Relaxed structures: P3121 GeO2(10-10) on Pnma LaBO3(011)

2 cells of GeO2(10-10) on 1 of LaBO3(011), with [0001] along [100]; the film is strained by +2.8% and −1.7% in the plane and −0.3% along its normal. The learned potential PET-MAD placed the film on the substrate, for up to three pairs of terminations. DFT then relaxed up to 6 Å on each side of the interface, with the rest of the substrate held and the rest of the film rigid, and the same atoms of each slab alone.

The interface (20 B, 30 Ge, 20 La and 120 O atoms), relaxed in r2SCAN+rVV10:
190
Lattice="5.8061 0 0 0 9.6911 0 0 0 56" pbc="T T F"
O 0.727 4.837 7.489
O 2.171 9.682 7.489
La 1.467 2.445 7.663
La 1.441 7.288 7.663
O 5.331 1.282 8.228
O 3.382 6.127 8.227
O 3.381 3.667 8.259
O 5.33 8.512 8.258
B 5.327 0.061 8.847
B 0.54 4.844 8.834
B 3.384 4.907 8.848
B 2.359 9.689 8.833
O 2.374 1.191 9.537
O 0.53 6.037 9.537
O 0.569 3.669 9.571
O 2.335 8.514 9.57
O 5.257 0.079 10.244
O 3.453 4.925 10.245
La 4.335 2.51 10.335
La 4.377 7.358 10.334
La 1.395 0.188 11.769
La 1.51 5.034 11.77
O 2.369 2.578 11.907
O 0.535 7.423 11.907
O 5.295 1.551 12.542
O 5.233 3.931 12.462
O 3.414 6.396 12.542
O 3.476 8.776 12.462
B 5.318 2.768 13.183
B 3.391 7.614 13.183
B 2.415 2.611 13.28
B 0.488 7.457 13.28
O 2.392 3.829 13.921
O 0.511 8.674 13.921
O 2.33 1.448 14.001
O 0.573 6.294 14.001
O 5.295 2.801 14.558
O 3.414 7.647 14.558
La 4.394 0.348 14.684
La 4.315 5.194 14.684
La 1.412 2.878 16.12
La 1.491 7.724 16.12
O 0.511 0.425 16.246
O 2.392 5.271 16.246
O 3.476 1.778 16.803
O 5.233 6.623 16.803
O 5.295 4.243 16.883
O 3.414 9.089 16.883
B 3.391 0.615 17.524
B 5.318 5.461 17.524
B 0.488 0.458 17.621
B 2.415 5.304 17.621
O 0.511 1.676 18.262
O 2.33 4.141 18.342
O 2.392 6.521 18.262
O 0.573 8.987 18.342
O 3.414 0.648 18.899
O 5.295 5.494 18.899
La 4.394 3.041 19.025
La 4.315 7.886 19.025
La 1.491 0.725 20.461
La 1.412 5.571 20.461
O 0.511 3.118 20.587
O 2.392 7.963 20.587
O 3.476 4.471 21.144
O 5.233 9.316 21.144
O 3.414 2.091 21.224
O 5.295 6.936 21.224
B 3.391 3.308 21.865
B 5.318 8.153 21.865
B 0.488 3.151 21.962
B 2.415 7.996 21.962
O 0.511 4.368 22.603
O 2.392 9.214 22.603
O 0.573 1.988 22.683
O 2.33 6.834 22.683
O 3.428 3.362 23.241
O 5.264 8.163 23.239
La 4.294 0.892 23.333
La 4.436 5.723 23.368
La 1.503 3.416 24.824
La 1.425 8.254 24.844
O 2.36 0.956 24.878
O 0.496 5.739 24.959
O 5.23 2.325 25.423
O 5.318 9.647 25.45
O 3.407 4.771 25.783
O 3.378 7.119 25.82
B 5.327 1.152 26.122
B 2.372 1.022 26.275
B 0.437 5.845 26.361
B 3.351 5.939 26.447
O 2.389 2.28 26.815
O 0.411 7.113 26.86
O 2.317 9.538 26.952
O 0.479 4.677 27.084
O 5.221 1.147 27.484
La 4.444 8.592 27.54
La 4.37 3.338 27.579
O 3.477 5.85 27.913
O 2.689 8.007 29.513
O 2.715 3.008 29.564
Ge 3.095 6.3 29.576
O 5.516 8.253 29.557
O 5.545 3.032 29.871
Ge 1.249 3.852 30.081
O 1.589 5.542 30.122
Ge 1.199 8.628 30.247
O 4.492 5.797 30.508
O 1.42 0.699 30.619
O 4.276 0.846 30.634
Ge 2.861 1.843 30.939
Ge 5.623 1.783 31.388
O 1.356 2.914 31.686
Ge 5.248 6.842 31.756
O 0.945 7.788 31.783
O 3.911 2.793 32.158
O 3.806 7.756 32.154
O 5.789 0.97 32.973
O 5.742 5.693 33.018
O 2.738 0.314 33.415
O 2.742 5.135 33.44
Ge 3.272 3.488 33.68
Ge 3.258 8.347 33.682
Ge 1.312 1.085 34.105
Ge 1.312 5.931 34.105
O 1.84 2.729 34.353
O 1.84 7.575 34.353
O 4.679 3.326 34.694
O 4.679 8.172 34.694
O 0.791 0.477 35.654
O 0.791 5.323 35.654
Ge 5.186 4.351 36.014
Ge 5.186 9.197 36.014
O 3.772 0.48 36.372
O 3.772 5.325 36.372
O 5.713 3.338 37.33
O 5.713 8.183 37.33
O 2.719 2.72 37.676
O 2.719 7.565 37.676
Ge 3.26 1.081 37.93
Ge 3.26 5.926 37.93
Ge 1.312 3.508 38.361
Ge 1.312 8.354 38.361
O 1.84 0.306 38.609
O 1.84 5.152 38.609
O 4.679 0.904 38.949
O 4.679 5.749 38.949
O 0.791 2.9 39.91
O 0.791 7.746 39.91
Ge 5.186 1.929 40.269
Ge 5.186 6.774 40.269
O 3.772 2.903 40.627
O 3.772 7.748 40.627
O 5.713 0.915 41.586
O 5.713 5.76 41.586
O 2.719 0.297 41.932
O 2.719 5.142 41.932
Ge 3.26 3.504 42.186
Ge 3.26 8.349 42.186
Ge 1.312 1.085 42.616
Ge 1.312 5.931 42.616
O 1.84 2.729 42.865
O 1.84 7.575 42.865
O 4.679 3.326 43.205
O 4.679 8.172 43.205
O 0.785 0.478 44.166
O 0.785 5.324 44.166
Ge 5.134 4.41 44.492
Ge 5.134 9.255 44.492
O 3.685 0.569 44.655
O 3.685 5.414 44.655
O 2.578 2.842 46.023
O 5.541 3.595 45.972
O 2.578 7.687 46.023
O 5.541 8.441 45.972
Ge 3.212 1.23 46.189
Ge 3.212 6.075 46.189
O 1.944 0.456 47.097
O 1.944 5.302 47.097
O 4.672 1.289 47.182
O 4.672 6.134 47.182
Ge 5.114 2.945 47.543
Ge 2.184 3.649 47.544
Ge 5.114 7.79 47.543
Ge 2.184 8.494 47.544
O 0.8 3.085 48.448
O 3.72 3.569 48.42
O 0.8 7.931 48.448
O 3.72 8.415 48.42

The strained slab of P3121 GeO2(10-10) alone (30 Ge and 60 O atoms), relaxed in r2SCAN+rVV10:
90
Lattice="5.8061 0 0 0 9.6911 0 0 0 33.6" pbc="T T F"
O 2.616 3.09 7.761
O 2.613 7.937 7.758
O 5.512 3.047 8.268
O 5.508 7.893 8.264
Ge 1.214 3.857 8.492
Ge 1.209 8.703 8.488
O 1.342 0.737 8.733
O 1.343 5.582 8.733
O 4.236 0.817 8.897
O 4.234 5.666 8.895
Ge 2.873 1.901 9.07
Ge 2.87 6.749 9.068
Ge 5.577 1.799 9.663
Ge 5.575 6.647 9.662
O 1.451 2.83 10.018
O 1.446 7.678 10.014
O 3.965 2.758 10.393
O 3.962 7.606 10.392
O 0.039 0.861 11.177
O 0.039 5.709 11.177
O 2.79 0.233 11.661
O 2.79 5.078 11.661
Ge 3.307 3.42 11.904
Ge 3.307 8.267 11.904
Ge 1.353 1.013 12.335
Ge 1.353 5.859 12.335
O 1.88 2.657 12.583
O 1.88 7.503 12.583
O 4.719 3.254 12.924
O 4.719 8.1 12.924
O 0.831 0.405 13.884
O 0.831 5.251 13.884
Ge 5.227 4.279 14.243
Ge 5.227 9.125 14.243
O 3.812 0.408 14.601
O 3.812 5.253 14.601
O 5.754 3.265 15.56
O 5.754 8.111 15.56
O 2.76 2.647 15.906
O 2.76 7.493 15.906
Ge 3.3 1.009 16.16
Ge 3.3 5.854 16.16
Ge 1.353 3.436 16.59
Ge 1.353 8.282 16.59
O 1.88 0.234 16.839
O 1.88 5.08 16.839
O 4.719 0.831 17.179
O 4.719 5.677 17.179
O 0.831 2.828 18.14
O 0.831 7.673 18.14
Ge 5.227 1.856 18.499
Ge 5.227 6.702 18.499
O 3.812 2.83 18.857
O 3.812 7.676 18.857
O 5.754 0.843 19.816
O 5.754 5.688 19.816
O 2.76 0.225 20.161
O 2.76 5.07 20.161
Ge 3.3 3.432 20.416
Ge 3.3 8.277 20.416
Ge 1.353 1.013 20.846
Ge 1.353 5.859 20.846
O 1.88 2.657 21.094
O 1.88 7.503 21.094
O 4.719 3.254 21.435
O 4.719 8.1 21.435
O 0.826 0.406 22.396
O 0.826 5.251 22.396
Ge 5.174 4.337 22.721
Ge 5.174 9.183 22.721
O 3.725 0.497 22.884
O 3.725 5.342 22.884
O 5.581 3.523 24.201
O 5.581 8.369 24.201
O 2.618 2.769 24.253
O 2.618 7.615 24.253
Ge 3.252 1.158 24.419
Ge 3.252 6.003 24.419
O 1.984 0.384 25.327
O 1.984 5.23 25.327
O 4.712 1.216 25.412
O 4.712 6.062 25.412
Ge 5.154 2.873 25.773
Ge 2.224 3.577 25.774
Ge 5.154 7.718 25.773
Ge 2.224 8.422 25.774
O 3.76 3.497 26.65
O 3.76 8.343 26.65
O 0.841 3.013 26.678
O 0.841 7.858 26.678

The interface (20 B, 30 Ge, 20 La and 120 O atoms), relaxed in r2SCAN+rVV10:
190
Lattice="5.8061 0 0 0 9.6911 0 0 0 56" pbc="T T F"
O 0.727 4.837 6.936
O 2.171 9.682 6.936
La 1.467 2.445 7.11
La 1.441 7.288 7.111
O 5.331 1.282 7.675
O 3.381 3.667 7.707
O 3.382 6.127 7.674
O 5.33 8.512 7.705
B 5.327 0.061 8.294
B 0.54 4.844 8.281
B 3.384 4.907 8.295
B 2.359 9.689 8.281
O 2.374 1.191 8.984
O 0.569 3.669 9.019
O 0.53 6.037 8.985
O 2.335 8.514 9.018
O 5.257 0.079 9.692
O 3.453 4.925 9.692
La 4.335 2.51 9.782
La 4.377 7.358 9.781
La 1.395 0.188 11.216
La 1.51 5.034 11.218
O 2.369 2.578 11.354
O 0.535 7.423 11.355
O 5.233 3.931 11.909
O 3.476 8.776 11.909
O 5.295 1.551 11.989
O 3.414 6.396 11.989
B 5.318 2.768 12.63
B 3.391 7.614 12.63
B 2.415 2.611 12.727
B 0.488 7.457 12.727
O 2.33 1.448 13.449
O 2.392 3.829 13.368
O 0.573 6.294 13.449
O 0.511 8.674 13.368
O 5.295 2.801 14.005
O 3.414 7.647 14.005
La 4.394 0.348 14.131
La 4.315 5.194 14.131
La 1.412 2.878 15.568
La 1.491 7.724 15.568
O 0.511 0.425 15.693
O 2.392 5.271 15.693
O 3.476 1.778 16.25
O 5.233 6.623 16.25
O 5.295 4.243 16.33
O 3.414 9.089 16.33
B 3.391 0.615 16.971
B 5.318 5.461 16.971
B 0.488 0.458 17.069
B 2.415 5.304 17.069
O 0.511 1.676 17.709
O 2.392 6.521 17.709
O 2.33 4.141 17.79
O 0.573 8.987 17.79
O 3.414 0.648 18.346
O 5.295 5.494 18.346
La 4.394 3.041 18.472
La 4.315 7.886 18.472
La 1.491 0.725 19.909
La 1.412 5.571 19.909
O 0.511 3.118 20.034
O 2.392 7.963 20.034
O 3.476 4.471 20.591
O 5.233 9.316 20.591
O 3.414 2.091 20.671
O 5.295 6.936 20.671
B 3.391 3.308 21.312
B 5.318 8.153 21.312
B 0.488 3.151 21.41
B 2.415 7.996 21.41
O 0.573 1.988 22.131
O 0.511 4.368 22.05
O 2.33 6.834 22.131
O 2.392 9.214 22.05
O 3.416 3.328 22.684
O 5.289 8.17 22.684
La 4.308 0.886 22.834
La 4.406 5.729 22.836
La 1.504 3.426 24.239
La 1.407 8.256 24.225
O 2.512 0.748 24.659
O 0.439 5.671 24.665
O 5.393 0.019 24.924
O 5.228 2.378 24.89
O 3.362 4.837 24.948
O 3.492 7.203 24.896
B 5.188 1.203 25.612
B 3.538 6.027 25.627
B 2.258 1.124 25.97
B 0.669 6.006 25.991
O 2.201 2.426 26.292
O 0.72 7.301 26.365
O 1.97 0.084 26.872
O 4.824 1.182 26.918
O 0.945 4.959 26.873
O 3.875 6.027 26.937
La 4.458 8.408 26.978
La 4.262 3.554 27.055
Ge 1.482 4.877 28.616
O 2.793 3.818 28.733
Ge 1.81 9.562 28.672
O 3.17 8.556 28.89
O 0.14 8.981 28.924
O 5.662 4.286 29.046
O 1.975 1.259 29.734
O 1.843 6.222 29.703
O 4.672 2.088 30.285
O 4.72 6.858 30.307
Ge 5.201 8.526 30.496
Ge 5.122 3.735 30.628
Ge 3.2 6.141 30.838
Ge 3.272 1.249 30.921
O 3.757 4.546 31.323
O 3.956 9.394 31.357
O 0.793 3.914 31.544
O 0.848 8.718 31.473
O 2.682 1.871 32.434
O 2.685 6.751 32.386
Ge 1.318 2.877 32.841
Ge 1.314 7.729 32.827
O 5.7 1.923 33.199
O 5.705 6.771 33.203
O 1.848 3.891 34.148
O 1.848 8.736 34.148
O 4.66 4.509 34.494
O 4.66 9.354 34.494
Ge 5.2 1.302 34.748
Ge 5.2 6.147 34.748
Ge 3.253 3.72 35.178
Ge 3.253 8.566 35.178
O 3.78 2.076 35.427
O 3.78 6.922 35.427
O 0.813 1.479 35.767
O 0.813 6.325 35.767
O 2.731 4.328 36.728
O 2.731 9.174 36.728
Ge 1.321 0.454 37.087
Ge 1.321 5.3 37.087
O 5.713 4.326 37.445
O 5.713 9.171 37.445
O 1.848 1.468 38.404
O 1.848 6.314 38.404
O 4.66 2.086 38.749
O 4.66 6.932 38.749
Ge 5.2 3.725 39.004
Ge 5.2 8.57 39.004
Ge 3.253 1.298 39.434
Ge 3.253 6.143 39.434
O 3.78 4.499 39.682
O 3.78 9.345 39.682
O 0.813 3.902 40.023
O 0.813 8.748 40.023
O 2.731 1.906 40.983
O 2.731 6.751 40.983
Ge 1.321 2.877 41.343
Ge 1.321 7.723 41.343
O 5.713 1.903 41.7
O 5.713 6.749 41.7
O 1.848 3.891 42.659
O 1.848 8.736 42.659
O 4.66 4.509 43.005
O 4.66 9.354 43.005
Ge 5.2 1.302 43.259
Ge 5.2 6.147 43.259
Ge 3.256 3.737 43.672
Ge 3.256 8.583 43.672
O 3.747 2.085 43.895
O 3.747 6.93 43.895
O 0.645 1.338 44.468
O 0.645 6.183 44.468
O 2.815 4.437 45.206
O 2.815 9.283 45.206
Ge 0.457 0.698 46.077
Ge 0.457 5.543 46.077
O 5.792 3.871 46.238
O 5.792 8.716 46.238
Ge 3.263 0.318 46.727
O 4.71 1.448 46.748
Ge 3.263 5.164 46.727
O 4.71 6.294 46.748
O 1.815 1.228 47.04
O 1.815 6.073 47.04
Ge 5.159 3.135 47.794
Ge 5.159 7.981 47.794
O 3.571 3.912 47.866
O 3.571 8.758 47.866
O 0.299 2.707 49.045
O 0.299 7.552 49.045

The strained slab of P3121 GeO2(10-10) alone (30 Ge and 60 O atoms), relaxed in r2SCAN+rVV10:
90
Lattice="5.8061 0 0 0 9.6911 0 0 0 33.6" pbc="T T F"
O 2.792 3.641 6.734
O 5.717 4.115 6.735
O 2.789 8.48 6.735
O 5.715 8.958 6.734
Ge 4.321 3.545 7.619
Ge 1.406 4.266 7.628
Ge 4.319 8.39 7.618
Ge 1.405 9.11 7.627
O 1.851 1.077 7.978
O 1.848 5.925 7.983
O 4.575 1.89 8.071
O 4.575 6.734 8.073
Ge 3.307 1.119 8.989
Ge 3.308 5.964 8.991
O 1.018 3.608 9.202
O 3.953 4.352 9.153
O 1.019 8.456 9.203
O 3.952 9.198 9.151
O 2.827 1.77 10.519
O 2.829 6.616 10.522
Ge 1.403 2.799 10.68
Ge 1.403 7.644 10.68
O 5.753 1.902 11.021
O 5.754 6.746 11.021
O 1.861 3.893 11.969
O 1.861 8.738 11.969
O 4.672 4.511 12.314
O 4.672 9.357 12.314
Ge 5.213 1.304 12.569
Ge 5.213 6.149 12.569
Ge 3.266 3.722 12.999
Ge 3.266 8.568 12.999
O 3.793 2.079 13.247
O 3.793 6.924 13.247
O 0.826 1.481 13.588
O 0.826 6.327 13.588
O 2.744 4.33 14.548
O 2.744 9.176 14.548
Ge 1.333 0.456 14.908
Ge 1.333 5.302 14.908
O 5.725 4.328 15.265
O 5.725 9.173 15.265
O 1.861 1.47 16.224
O 1.861 6.316 16.224
O 4.672 2.088 16.57
O 4.672 6.934 16.57
Ge 5.213 3.727 16.824
Ge 5.213 8.572 16.824
Ge 3.266 1.3 17.255
Ge 3.266 6.145 17.255
O 3.793 4.501 17.503
O 3.793 9.347 17.503
O 0.826 3.904 17.843
O 0.826 8.75 17.843
O 2.744 1.908 18.804
O 2.744 6.753 18.804
Ge 1.333 2.879 19.163
Ge 1.333 7.725 19.163
O 5.725 1.905 19.521
O 5.725 6.751 19.521
O 1.861 3.893 20.48
O 1.861 8.738 20.48
O 4.672 4.511 20.826
O 4.672 9.357 20.826
Ge 5.213 1.304 21.08
Ge 5.213 6.149 21.08
Ge 3.268 3.739 21.493
Ge 3.268 8.585 21.493
O 3.76 2.087 21.716
O 3.76 6.932 21.716
O 0.658 1.34 22.288
O 0.658 6.185 22.288
O 2.828 4.439 23.027
O 2.828 9.285 23.027
Ge 0.469 0.7 23.897
Ge 0.469 5.545 23.897
O 5.804 3.873 24.059
O 5.804 8.718 24.059
Ge 3.276 0.32 24.548
Ge 3.276 5.166 24.548
O 4.722 1.45 24.568
O 4.722 6.296 24.568
O 1.828 1.23 24.861
O 1.828 6.075 24.861
Ge 5.171 3.137 25.615
Ge 5.171 7.983 25.615
O 3.583 3.914 25.686
O 3.583 8.76 25.686
O 0.311 2.709 26.866
O 0.311 7.554 26.866
